Relaxed structures from a DFT study of these cases:
- a C vacancy near the interface of SiO2 on the polar faces of 4H-SiC
- a C vacancy with 4 N in place of 4 Si beside it near the interface of SiO2 on the polar faces of 4H-SiC

They can include metastable forms and reference structures, such as a clean host or a free molecule. Learned potentials proposed many of the starting structures, and made any amorphous part.

A periodic cell (C90H8N4O63Si116, charge -1, net moment 1 μB), relaxed in r2SCAN:
281
Lattice="11.0972 0 0 -0.4268 11.089 0 -0.8096 0.6209 25.9901" pbc="T T T"
C 4.039 4.654 0.491
C 4.914 1.648 0.626
C 3.15 7.65 0.617
C 7.935 1.057 0.733
C 1.855 2.399 0.737
C 0.947 5.319 0.72
C 6.136 6.883 0.693
C 8.255 9.045 0.699
C 2.294 10.582 0.744
C 10.822 0.129 0.754
C 9.982 3.067 0.774
C 7.008 3.909 0.768
C 9.159 6.085 0.812
C 0.16 8.309 0.802
C 5.285 9.833 0.771
Si 3.599 2.914 1.208
Si 2.73 5.877 1.157
Si 6.573 2.193 1.34
Si 5.714 5.15 1.288
Si 4.857 8.106 1.33
Si 1.874 8.841 1.338
Si 7.012 10.337 1.273
Si 4.015 11.059 1.347
Si 1.429 0.679 1.367
Si 0.573 3.593 1.372
Si 8.711 4.334 1.388
Si -0.249 6.603 1.435
Si 7.83 7.341 1.355
Si 9.959 9.519 1.382
Si 9.606 1.382 1.496
C 3.586 2.92 3.125
C 2.725 5.875 3.101
C 1.433 0.684 3.243
C 6.569 2.172 3.224
C 0.577 3.623 3.243
C 5.702 5.135 3.183
C 7.851 7.34 3.237
C 4.858 8.096 3.213
C 1.885 8.83 3.225
C 7.013 10.328 3.193
C 4.016 11.054 3.223
C 9.573 1.404 3.333
C 8.706 4.372 3.258
C -0.247 6.592 3.286
C 9.974 9.54 3.264
Si 3.152 1.193 3.817
Si 5.275 3.407 3.816
Si 2.297 4.159 3.779
Si 4.423 6.367 3.819
Si 1.471 7.1 3.85
Si 6.153 0.45 3.853
Si 0.18 1.91 3.931
Si 8.271 2.65 3.9
Si 10.413 4.863 3.895
Si 7.415 5.613 3.853
Si 9.557 7.823 3.9
Si 6.569 8.592 3.853
Si 3.587 9.329 3.868
Si 0.596 10.043 3.884
Si 8.701 10.769 3.917
C 6.16 0.443 5.743
C 3.147 1.185 5.695
C 5.256 3.403 5.706
C 2.286 4.171 5.653
C 7.421 5.612 5.738
C 4.432 6.377 5.721
C 1.469 7.113 5.745
C 0.171 1.905 5.814
C 8.262 2.645 5.785
C 10.402 4.871 5.771
C 9.561 7.825 5.781
C 6.572 8.589 5.76
C 3.598 9.338 5.767
C 0.603 10.041 5.776
C 8.7 10.77 5.803
Si 3.524 2.908 6.273
Si 5.708 5.127 6.332
Si 1.475 0.671 6.412
Si 9.541 1.406 6.436
Si 6.528 2.173 6.365
Si 0.606 3.656 6.382
Si 8.692 4.372 6.399
Si 2.729 5.872 6.355
Si -0.235 6.597 6.387
Si 7.844 7.338 6.385
Si 4.868 8.098 6.406
Si 1.904 8.833 6.418
Si 9.996 9.546 6.422
Si 6.994 10.301 6.441
Si 4.022 11.085 6.352
N 3.37 2.963 7.969
C 0.61 3.648 8.244
C 5.673 5.079 8.198
C 2.749 5.848 8.25
C 1.54 0.668 8.292
C 9.536 1.387 8.323
C 6.425 2.058 8.276
C 8.667 4.332 8.279
C -0.212 6.6 8.262
C 7.843 7.324 8.263
C 4.886 8.103 8.316
C 1.963 8.854 8.32
C 10.018 9.546 8.304
C 4.165 11.2 8.252
C 7.017 10.281 8.363
Si 3.944 4.441 8.637
C 5.488 1.094 8.877
Si 1.924 2.426 8.899
Si 10.025 3.112 8.879
Si 6.896 3.844 8.918
Si 1.061 5.345 8.918
Si 9.152 6.112 8.853
Si 6.133 6.812 8.918
Si 3.199 7.553 8.948
Si 0.225 8.332 8.923
Si 8.298 9.048 8.931
Si -0.63 11.282 8.944
Si 7.781 0.933 9.047
Si 5.297 9.86 9.043
Si 2.472 10.604 8.997
N 4.133 3.927 10.195
N 7.066 4.101 10.631
C 1.845 2.377 10.694
C 10.043 3.123 10.732
C 9.197 6.151 10.704
C 1.093 5.345 10.83
C 6.183 6.845 10.827
C 0.218 8.319 10.808
C 8.264 9.086 10.827
C -0.598 11.257 10.824
C 3.204 7.55 10.861
C 2.572 10.514 10.931
C 7.842 1.042 11.036
C 5.143 9.847 10.993
Si 8.745 4.383 11.12
C 4.188 4.743 11.172
Si 1.628 0.749 11.404
Si 0.713 3.58 11.424
Si -0.208 6.57 11.413
Si 7.904 7.317 11.426
Si 10.029 9.562 11.418
Si 9.701 1.451 11.518
Si 5.945 5.107 11.546
Si 4.894 8.036 11.53
Si 1.939 8.803 11.455
Si 6.948 10.27 11.529
Si 2.746 5.869 11.587
N 3.985 10.666 11.635
C 6.943 1.742 11.887
C 8.765 4.332 12.848
C 6.721 2.109 13.227
C 4.032 10.897 13.182
C 1.536 0.677 13.258
C -0.236 6.529 13.317
C 7.952 7.264 13.324
C 1.897 8.774 13.323
C 10.046 9.555 13.281
C 0.638 3.609 13.39
C 5.957 5.065 13.385
C 7.056 10.242 13.386
C 9.671 1.443 13.479
C 2.808 5.867 13.475
C 4.956 8.011 13.464
C 3.644 2.926 13.769
Si 10.289 4.771 13.831
Si 6.141 0.337 13.878
Si 3.236 1.162 13.897
Si 8.481 2.878 13.93
Si 7.737 5.429 13.899
Si 9.647 7.811 13.867
Si 0.656 10.05 13.878
Si 0.333 1.876 14.007
Si 5.367 3.37 13.957
Si 4.601 6.253 13.987
Si 1.446 7.068 13.98
Si 6.7 8.486 14.016
Si 3.57 9.173 14.045
Si 8.781 10.773 13.962
Si 2.32 4.141 14.098
C 8.881 4.406 15.181
H 1.218 7.203 15.418
O 5.968 0.488 15.485
O 3.089 0.739 15.522
O 9.588 7.942 15.502
O 0.635 10.172 15.531
O 5.793 3.564 15.587
O 4.841 6.078 15.608
O 7.036 8.541 15.649
O 8.759 10.518 15.595
O 0.59 1.657 15.67
O 1.864 4.506 15.69
O 3.353 8.88 15.67
Si 1.636 0.466 16.189
Si 8.542 9.002 16.154
H 8.915 4.436 16.266
Si 5.258 4.784 16.508
Si 6.198 0.748 17.063
H 10.483 1.744 17.098
Si 2.433 5.051 17.092
O 2.536 6.664 17.14
Si 3.109 8.176 17.123
O 7.477 1.719 17.247
O 3.9 4.376 17.304
O 4.904 1.48 17.723
O 6.27 5.225 17.69
O 8.83 8.958 17.721
O 4.566 8.142 17.809
O 6.042 10.39 17.762
O 1.313 11.448 17.803
O 10.043 1.521 17.932
O 2.093 9.017 18.073
Si 8.612 2.111 18.334
O 1.567 4.547 18.37
O 8.694 3.733 18.502
Si 5.614 9.06 18.594
O 8.957 6.445 18.673
Si 8.434 7.962 18.925
Si 1.516 10.271 18.919
O 6.826 8.073 19.006
Si 4.572 2.192 19.144
O 3.007 2.544 19.329
Si 5.882 5.014 19.276
O 5.482 3.465 19.467
Si 8.697 5.043 19.46
O 0.092 10.01 19.638
O 8.159 1.403 19.726
Si 1.907 3.66 19.684
H 4.828 5.913 19.74
O 4.943 9.549 19.969
O 7.237 5.218 20.144
O 2.55 10.598 20.149
O 0.542 2.957 20.21
O 5.005 1.12 20.265
O 9.097 8.533 20.272
O 9.808 4.833 20.609
Si 4.097 10.726 20.651
Si -0.983 9.673 20.796
O 2.439 4.609 20.921
Si 8.658 1.134 21.235
Si -0.523 3.571 21.279
O 9.243 10.953 21.275
O 9.506 2.444 21.695
O 1.035 6.676 21.756
O -0.208 9.03 22.068
O 7.342 0.911 22.177
Si 1.629 5.224 22.188
O 4.525 10.639 22.213
O 0.379 4.199 22.497
Si 0.189 7.634 22.753
Si 5.613 11.521 23.047
O 9.946 6.812 23.198
O 2.497 5.498 23.526
O 5.195 1.576 23.786
O 1.136 7.914 24.043
O 8.8 4.48 24.093
O 4.123 3.719 24.219
O 9.728 2.051 24.308
O 5.055 6.018 24.298
O 3.919 8.214 24.263
O 6.656 8.27 24.273
O 2.351 10.135 24.316
O 8.694 10.389 24.328
O 6.152 10.681 24.306
O -0.024 11.276 24.322
O 2.608 1.605 24.35
Si 9.561 5.896 24.468
Si 3.665 5.188 24.608
Si 4.069 2.216 24.73
Si 5.299 7.537 24.818
Si 2.422 8.583 24.761
Si 7.299 9.69 24.837
Si 1.476 11.345 24.893
Si 9.606 11.648 24.883
Si 8.763 3.141 25.041
O 7.41 2.159 25.32
O -0.124 5.682 25.279
O 8.52 6.784 25.35
H 0.954 3.028 25.633
H 6.232 4.519 25.664
H -0.674 8.886 25.696
H 4.452 10.462 25.669

A periodic cell (C90H8N4O63Si116, charge -1, net moment 1 μB), relaxed in r2SCAN:
281
Lattice="11.0972 0 0 -0.4268 11.089 0 -0.8096 0.6209 25.9901" pbc="T T T"
C 4.047 4.659 0.513
C 3.155 7.654 0.642
C 4.928 1.655 0.653
C 6.145 6.891 0.716
C 8.263 9.057 0.717
C 10.836 0.141 0.78
C 7.95 1.07 0.755
C 1.871 2.408 0.776
C 10.001 3.079 0.807
C 7.023 3.921 0.794
C 0.96 5.328 0.753
C 9.174 6.098 0.837
C 0.171 8.318 0.829
C 5.294 9.842 0.797
C 2.304 10.59 0.776
Si 3.616 2.921 1.242
Si 2.743 5.88 1.192
Si 5.725 5.159 1.31
Si 7.023 10.349 1.293
Si 1.443 0.689 1.401
Si 6.587 2.204 1.363
Si 0.593 3.604 1.411
Si 8.727 4.348 1.415
Si 7.84 7.351 1.375
Si 4.865 8.114 1.353
Si 1.883 8.848 1.367
Si 9.97 9.53 1.403
Si 4.025 11.069 1.377
Si 9.62 1.393 1.521
Si -0.235 6.614 1.466
C 2.742 5.873 3.148
C 6.585 2.183 3.246
C 3.61 2.926 3.167
C 5.716 5.146 3.209
C 4.867 8.105 3.238
C 7.024 10.342 3.211
C 1.451 0.696 3.279
C 0.608 3.633 3.289
C 8.726 4.387 3.288
C -0.23 6.601 3.319
C 7.863 7.351 3.259
C 1.894 8.836 3.257
C 9.987 9.552 3.287
C 4.025 11.066 3.252
C 9.589 1.416 3.357
Si 2.333 4.152 3.842
Si 6.162 0.463 3.877
Si 3.17 1.206 3.864
Si 8.285 2.661 3.919
Si 5.3 3.419 3.85
Si 10.437 4.87 3.927
Si 7.425 5.625 3.883
Si 4.439 6.376 3.852
Si 1.491 7.103 3.887
Si 9.57 7.834 3.921
Si 6.579 8.607 3.87
Si 3.597 9.341 3.892
Si 0.607 10.057 3.916
Si 8.71 10.78 3.936
Si 0.196 1.919 3.961
C 5.305 3.419 5.738
C 6.163 0.457 5.763
C 3.167 1.202 5.753
C 0.184 1.916 5.842
C 8.28 2.66 5.799
C 2.341 4.149 5.753
C 10.44 4.872 5.805
C 7.428 5.627 5.775
C 4.445 6.387 5.758
C 1.493 7.105 5.786
C 9.574 7.837 5.799
C 6.578 8.609 5.772
C 3.599 9.35 5.786
C 0.611 10.062 5.814
C 8.703 10.784 5.819
Si 9.547 1.421 6.445
Si 6.558 2.175 6.403
Si 3.62 2.906 6.381
Si 0.645 3.647 6.423
Si 8.717 4.386 6.403
Si 5.709 5.143 6.39
Si 2.763 5.862 6.42
Si -0.222 6.608 6.406
Si 7.85 7.363 6.4
Si 4.872 8.12 6.416
Si 1.908 8.84 6.435
Si 9.993 9.563 6.443
Si 4.032 11.086 6.399
Si 1.482 0.699 6.457
Si 6.99 10.324 6.46
C 4.508 0.201 8.286
C 9.505 1.423 8.319
C 6.361 2.139 8.298
C 3.772 2.752 8.271
C 0.696 3.63 8.298
C 8.712 4.358 8.271
C 5.693 5.155 8.275
C 2.776 5.814 8.316
C -0.213 6.612 8.274
C 7.841 7.372 8.267
C 4.861 8.163 8.31
C 1.94 8.86 8.326
C 9.99 9.573 8.318
C 1.486 0.701 8.368
C 6.976 10.343 8.367
N 4.875 1.701 8.625
Si 10.048 3.119 8.885
Si 6.935 3.895 8.878
Si 1.055 5.364 8.942
Si 9.142 6.147 8.859
Si 6.134 6.888 8.923
Si 0.196 8.351 8.937
Si -0.257 0.216 8.953
Si 2.022 2.412 8.999
Si 4.044 4.519 8.976
Si 3.192 7.577 8.956
Si 8.259 9.094 8.968
Si 5.249 9.931 9.023
Si 2.418 10.618 9.004
Si 7.748 0.994 9.059
N 7.044 4.113 10.576
C 10.053 3.13 10.729
C 9.154 6.156 10.698
C 1.038 5.371 10.837
C 6.108 6.831 10.803
C 3.175 7.545 10.845
C 0.173 8.334 10.812
C 8.215 9.094 10.841
C -0.605 11.323 10.824
C 2.072 2.541 10.941
C 3.955 4.446 10.923
C 2.514 10.506 10.931
C 7.856 1.016 10.989
C 5.096 9.873 10.964
Si 8.701 4.388 11.091
Si 1.593 0.72 11.433
Si 5.77 5.034 11.366
Si -0.27 6.592 11.411
Si 7.846 7.327 11.413
Si 1.894 8.789 11.449
Si 9.977 9.584 11.424
Si 9.606 1.465 11.505
Si 0.607 3.656 11.479
Si 2.752 5.824 11.476
Si 4.864 8.067 11.505
N 3.388 3.112 11.584
Si 6.859 10.41 11.565
N 3.902 10.633 11.618
C 6.716 1.344 11.973
C 8.712 4.322 12.809
C 3.541 2.943 13.156
C 5.829 5.043 13.218
C 3.975 10.88 13.15
C 1.464 0.67 13.253
C 6.696 2.115 13.302
C -0.298 6.529 13.304
C 7.889 7.249 13.308
C 1.86 8.761 13.311
C 10.012 9.561 13.289
C 0.548 3.629 13.41
C 2.769 5.848 13.367
C 4.916 8.014 13.435
C 7.042 10.204 13.405
C 9.6 1.448 13.469
Si 5.35 3.329 13.741
Si 6.131 0.382 13.757
Si 3.187 1.131 13.759
Si 10.171 4.791 13.835
Si 7.628 5.418 13.794
Si 8.352 2.865 13.882
Si 4.551 6.249 13.896
Si 1.403 7.051 13.914
Si 9.586 7.81 13.855
Si 0.624 10.035 13.877
Si 0.239 1.875 14
Si 2.241 4.177 14
Si 6.663 8.493 14.013
Si 3.544 9.174 14.024
Si 8.717 10.767 13.963
C 8.716 4.413 15.138
O 3.051 1.064 15.422
O 5.372 3.466 15.408
H 1.242 7.109 15.363
O 5.45 11.439 15.436
O 4.8 6.052 15.518
O 9.558 7.94 15.488
O 0.743 10.229 15.518
O 2.004 4.417 15.635
O 8.747 10.513 15.601
O 0.511 1.671 15.659
O 7.005 8.511 15.653
O 3.326 8.89 15.655
Si 1.659 0.568 16.146
Si 8.504 8.996 16.144
H 8.711 4.464 16.222
Si 5.17 4.736 16.397
Si 6.141 0.67 16.981
H 10.388 1.615 17.043
Si 2.425 5.047 17.071
O 2.481 6.66 17.089
Si 3.081 8.172 17.098
O 7.394 1.691 17.203
O 3.896 4.433 17.355
O 6.304 5.069 17.504
O 4.844 1.391 17.678
O 8.814 8.944 17.708
O 4.531 8.109 17.799
O 6.03 10.349 17.756
O 1.378 11.484 17.753
O 9.965 1.416 17.891
O 2.062 9.014 18.043
Si 8.55 2.059 18.28
O 1.532 4.514 18.317
O 8.713 3.684 18.424
O 8.969 6.415 18.617
Si 5.602 9.018 18.578
Si 8.431 7.927 18.893
Si 1.516 10.29 18.876
O 6.818 8.026 18.979
Si 4.564 2.137 19.09
Si 5.893 4.936 19.106
O 3.01 2.541 19.3
O 5.506 3.396 19.365
Si 8.701 4.997 19.378
H 4.847 5.864 19.525
Si 1.898 3.646 19.647
O 0.085 10.049 19.595
O 8.114 1.405 19.706
O 7.22 5.175 20.007
O 4.939 9.506 19.963
O 2.552 10.585 20.114
O 5.003 1.093 20.235
O 0.539 2.934 20.177
O 9.123 8.491 20.233
O 9.781 4.789 20.559
Si 4.099 10.7 20.627
Si -0.985 9.661 20.748
O 2.418 4.61 20.88
Si 8.636 1.115 21.203
Si -0.533 3.543 21.243
O 9.206 10.918 21.227
O 9.512 2.405 21.676
O 1.044 6.671 21.758
O -0.198 9.026 22.025
O 7.332 0.9 22.167
Si 1.623 5.208 22.168
O 4.519 10.633 22.197
O 0.364 4.189 22.457
Si 0.204 7.646 22.743
Si 5.606 11.51 23.039
O 9.969 6.825 23.218
O 2.497 5.453 23.515
O 5.189 1.558 23.798
O 1.156 7.935 24.031
O 8.821 4.499 24.126
O 9.747 2.069 24.332
O 4.161 3.722 24.252
O 5.046 6.031 24.313
O 3.929 8.232 24.288
O 6.668 8.27 24.301
O 6.153 10.675 24.301
O -0.015 11.281 24.349
O 2.611 1.624 24.386
O 2.365 10.152 24.352
O 8.699 10.408 24.35
Si 9.586 5.915 24.493
Si 3.664 5.186 24.615
Si 4.083 2.217 24.753
Si 5.304 7.546 24.839
Si 2.429 8.596 24.78
Si 7.305 9.7 24.852
Si 1.484 11.359 24.924
Si 9.616 11.663 24.905
Si 8.783 3.157 25.068
O 7.428 2.175 25.343
O -0.1 5.698 25.309
O 8.549 6.806 25.377
H 0.971 3.04 25.671
H 6.247 4.533 25.69
H -0.661 8.89 25.723
H 4.458 10.474 25.694

A periodic cell (C90H8N4O63Si116, charge -1, net moment 1 μB), relaxed in r2SCAN:
281
Lattice="11.0972 0 0 -0.4268 11.089 0 -0.8096 0.6209 25.9901" pbc="T T T"
C 4.04 4.668 0.517
C 3.148 7.665 0.644
C 4.922 1.664 0.662
C 6.136 6.899 0.723
C 8.257 9.067 0.724
C 10.831 0.151 0.788
C 7.941 1.08 0.764
C 1.863 2.417 0.781
C 9.991 3.089 0.807
C 7.013 3.929 0.802
C 0.952 5.337 0.753
C 9.166 6.107 0.836
C 0.165 8.328 0.83
C 5.285 9.854 0.807
C 2.298 10.602 0.783
Si 2.734 5.891 1.194
Si 3.607 2.93 1.25
Si 5.716 5.166 1.321
Si 7.014 10.359 1.302
Si 1.439 0.7 1.414
Si 6.577 2.214 1.379
Si 0.583 3.613 1.413
Si 8.717 4.357 1.418
Si 7.833 7.359 1.379
Si 4.856 8.124 1.36
Si 1.877 8.859 1.373
Si 9.965 9.54 1.409
Si 4.016 11.081 1.393
Si 9.613 1.404 1.525
Si -0.243 6.623 1.465
C 2.731 5.886 3.145
C 3.596 2.939 3.175
C 5.704 5.15 3.219
C 4.857 8.113 3.241
C 7.017 10.35 3.217
C 1.449 0.709 3.294
C 6.572 2.193 3.262
C 0.592 3.642 3.288
C 8.714 4.394 3.289
C -0.239 6.611 3.317
C 7.855 7.356 3.26
C 1.889 8.849 3.261
C 9.983 9.562 3.29
C 4.016 11.08 3.27
C 9.582 1.425 3.359
Si 2.314 4.169 3.841
Si 6.157 0.469 3.892
Si 3.166 1.226 3.893
Si 8.278 2.668 3.928
Si 5.279 3.425 3.873
Si 10.424 4.881 3.925
Si 7.414 5.63 3.887
Si 4.427 6.384 3.857
Si 1.48 7.117 3.886
Si 9.562 7.843 3.921
Si 6.571 8.61 3.872
Si 3.591 9.352 3.904
Si 0.604 10.069 3.922
Si 8.706 10.79 3.94
Si 0.186 1.929 3.97
C 2.31 4.174 5.739
C 6.168 0.457 5.773
C 3.171 1.232 5.798
C 8.275 2.663 5.802
C 5.27 3.417 5.771
C 10.42 4.887 5.8
C 7.414 5.625 5.777
C 4.432 6.39 5.759
C 1.48 7.126 5.783
C 9.565 7.845 5.799
C 6.572 8.602 5.766
C 3.6 9.361 5.796
C 0.612 10.075 5.818
C 8.704 10.787 5.817
C 0.173 1.924 5.851
Si 6.556 2.177 6.414
Si 3.57 2.953 6.423
Si 0.617 3.663 6.42
Si 8.703 4.386 6.406
Si 5.694 5.14 6.394
Si 2.742 5.884 6.414
Si -0.232 6.619 6.4
Si 7.842 7.359 6.396
Si 4.87 8.117 6.425
Si 1.909 8.857 6.44
Si 9.996 9.571 6.44
Si 4.045 11.095 6.43
Si 1.482 0.713 6.465
Si 9.536 1.417 6.474
Si 7 10.309 6.454
N 3.448 3.061 8.184
C 9.518 1.387 8.349
C 6.48 2.115 8.278
C 0.622 3.653 8.297
C 8.694 4.354 8.274
C 5.664 5.106 8.278
C 2.742 5.874 8.314
C -0.224 6.626 8.269
C 7.842 7.342 8.267
C 4.881 8.109 8.316
C 1.95 8.885 8.331
C 10.017 9.572 8.319
C 7.018 10.263 8.339
C 4.164 11.179 8.306
C 1.533 0.731 8.371
Si 9.141 6.13 8.846
Si -0.231 0.228 8.943
Si 1.976 2.482 8.943
Si 10.011 3.1 8.873
Si 6.934 3.847 8.862
Si 3.97 4.556 8.922
Si 1.03 5.38 8.925
Si 6.126 6.844 8.911
Si 3.193 7.596 8.943
Si 0.215 8.358 8.925
Si 8.289 9.065 8.936
C 5.561 1.094 8.981
Si 5.298 9.886 9.02
Si 2.478 10.632 8.996
Si 7.641 0.9 9.088
N 7.043 4.072 10.573
C 10.054 3.13 10.725
C 9.156 6.15 10.692
C 1.034 5.372 10.828
C 6.115 6.804 10.8
C 3.178 7.537 10.841
C 0.183 8.331 10.807
C 8.235 9.086 10.83
C -0.583 11.317 10.823
C 2.081 2.547 10.902
C 3.945 4.431 10.885
C 2.541 10.5 10.928
C 7.88 1.017 11.047
C 5.113 9.826 10.97
Si 8.7 4.379 11.076
Si 5.769 5.007 11.335
Si 1.616 0.72 11.408
Si -0.267 6.592 11.399
Si 7.847 7.307 11.402
Si 1.906 8.786 11.436
Si 10.001 9.582 11.414
Si 9.653 1.473 11.504
Si 0.611 3.657 11.455
Si 2.749 5.818 11.453
Si 4.865 8.031 11.499
Si 6.881 10.32 11.52
N 3.394 3.1 11.552
N 3.926 10.59 11.624
C 6.801 1.396 11.955
C 8.723 4.325 12.798
C 3.543 2.926 13.127
C 3.983 10.859 13.144
C 1.474 0.666 13.238
C 6.739 2.083 13.236
C 5.84 5 13.198
C -0.29 6.53 13.297
C 7.891 7.242 13.302
C 1.864 8.755 13.304
C 10.013 9.557 13.283
C 0.557 3.624 13.396
C 2.776 5.834 13.351
C 4.919 7.983 13.436
C 7.024 10.204 13.383
C 9.621 1.447 13.477
Si 3.188 1.116 13.743
Si 5.342 3.294 13.719
Si 6.106 0.342 13.789
Si 10.188 4.796 13.82
Si 7.635 5.408 13.783
Si 9.591 7.804 13.847
Si 8.399 2.879 13.883
Si 4.557 6.214 13.885
Si 1.412 7.042 13.903
Si 0.63 10.031 13.867
Si 0.259 1.873 13.998
Si 2.246 4.168 13.983
Si 6.658 8.475 14.003
Si 3.545 9.145 14.02
Si 8.723 10.766 13.951
C 8.74 4.418 15.13
O 5.922 0.406 15.439
O 3.075 1.046 15.408
O 5.396 3.414 15.382
H 1.258 7.095 15.355
O 4.817 6.003 15.503
O 9.558 7.937 15.481
O 0.748 10.227 15.508
O 2.014 4.405 15.62
O 7.004 8.514 15.64
O 8.734 10.51 15.587
O 0.541 1.672 15.656
O 3.334 8.881 15.654
Si 1.679 0.559 16.14
Si 8.505 8.992 16.136
H 8.737 4.463 16.215
Si 5.185 4.685 16.378
Si 6.164 0.693 17.004
H 10.415 1.626 17.049
Si 2.443 5.025 17.058
O 2.516 6.639 17.079
Si 3.09 8.16 17.097
O 7.418 1.706 17.216
O 3.907 4.385 17.33
O 6.319 5.018 17.484
O 4.86 1.411 17.679
O 8.82 8.949 17.697
O 6.035 10.354 17.743
O 1.404 11.469 17.745
O 4.541 8.115 17.796
O 9.986 1.414 17.891
O 2.059 8.991 18.039
Si 8.58 2.067 18.293
O 1.548 4.507 18.306
O 8.746 3.691 18.427
O 8.985 6.422 18.616
Si 5.613 9.022 18.574
Si 8.444 7.934 18.888
Si 1.527 10.275 18.874
O 6.829 8.027 18.963
Si 4.562 2.141 19.1
Si 5.903 4.93 19.09
O 3.007 2.535 19.306
O 5.5 3.401 19.387
Si 8.717 5.006 19.38
H 4.861 5.875 19.474
Si 1.899 3.648 19.649
O 0.093 10.051 19.592
O 8.131 1.41 19.71
O 7.228 5.179 19.989
O 4.962 9.511 19.961
O 2.567 10.566 20.106
O 5.007 1.088 20.231
O 0.534 2.945 20.173
O 9.126 8.505 20.227
O 9.784 4.801 20.572
Si 4.11 10.695 20.631
Si -0.976 9.667 20.751
O 2.419 4.615 20.876
Si 8.643 1.119 21.213
O 9.217 10.927 21.229
Si -0.53 3.551 21.251
O 9.515 2.414 21.68
O 1.043 6.672 21.758
O -0.193 9.026 22.023
O 7.332 0.904 22.167
Si 1.629 5.213 22.171
O 4.527 10.632 22.198
O 0.373 4.189 22.461
Si 0.205 7.646 22.748
Si 5.605 11.517 23.047
O 9.966 6.829 23.216
O 2.502 5.457 23.514
O 5.179 1.564 23.793
O 1.157 7.938 24.031
O 8.815 4.505 24.123
O 9.729 2.073 24.335
O 4.164 3.729 24.26
O 5.042 6.042 24.317
O 3.925 8.245 24.291
O 6.66 8.282 24.307
O 6.152 10.688 24.309
O 2.608 1.633 24.391
O 2.354 10.162 24.354
O 8.696 10.415 24.357
O -0.02 11.298 24.354
Si 9.579 5.92 24.495
Si 3.664 5.193 24.624
Si 4.081 2.225 24.762
Si 5.298 7.556 24.848
Si 2.425 8.607 24.786
Si 7.302 9.709 24.862
Si 1.479 11.371 24.933
Si 9.611 11.672 24.915
Si 8.77 3.166 25.072
O 7.41 2.189 25.349
O -0.106 5.707 25.308
O 8.54 6.811 25.375
H 0.964 3.045 25.677
H 6.233 4.536 25.697
H -0.666 8.904 25.725
H 4.444 10.489 25.704
